Relaxed structures: F-43m CdTe(110) on F-43m AlP(110)

2 cells of CdTe(110) on 3 of AlP(110), with [001] along [1-1-2]; the film is strained by +2.5% and +2.5% in the plane and −2.1% along its normal. The learned potential PET-MAD placed the film on the substrate, for up to three pairs of terminations. DFT then relaxed up to 6 Å on each side of the interface, with the rest of the substrate held and the rest of the film rigid, and the same atoms of each slab alone.

The strained slab of F-43m CdTe(110) alone (20 Cd and 20 Te atoms), relaxed in r2SCAN+rVV10:
40
Lattice="3.8633 5.4636 0 -7.7267 5.4636 0 0 0 34.56" pbc="T T F"
Te -0.781 3.552 6.971
Te -4.644 6.284 6.971
Cd 1.881 3.221 7.742
Cd -1.982 5.953 7.742
Cd -1.681 2.278 9.31
Cd -5.544 5.01 9.31
Te 3.177 5.054 9.402
Te -0.686 7.785 9.402
Cd 2.162 3.613 11.635
Te -0.705 3.658 11.635
Cd -1.701 6.345 11.635
Te -4.568 6.39 11.635
Cd -1.701 2.247 13.893
Cd -5.565 4.979 13.893
Te 3.158 5.024 13.893
Te -0.705 7.756 13.893
Cd 2.162 3.613 16.152
Te -0.705 3.658 16.152
Cd -1.701 6.345 16.152
Te -4.568 6.39 16.152
Cd -1.701 2.247 18.41
Cd -5.565 4.979 18.41
Te 3.158 5.024 18.41
Te -0.705 7.756 18.41
Cd 2.162 3.613 20.669
Te -0.705 3.658 20.668
Cd -1.701 6.345 20.669
Te -4.568 6.39 20.668
Cd -1.701 2.247 22.927
Cd -5.565 4.979 22.927
Te 3.158 5.024 22.927
Te -0.705 7.756 22.927
Te -0.681 3.684 25.162
Te -4.544 6.415 25.162
Cd 2.187 3.638 25.251
Cd -1.677 6.37 25.251
Cd -1.972 1.847 26.818
Cd -5.835 4.579 26.818
Te 3.092 4.914 27.589
Te -0.771 7.646 27.589
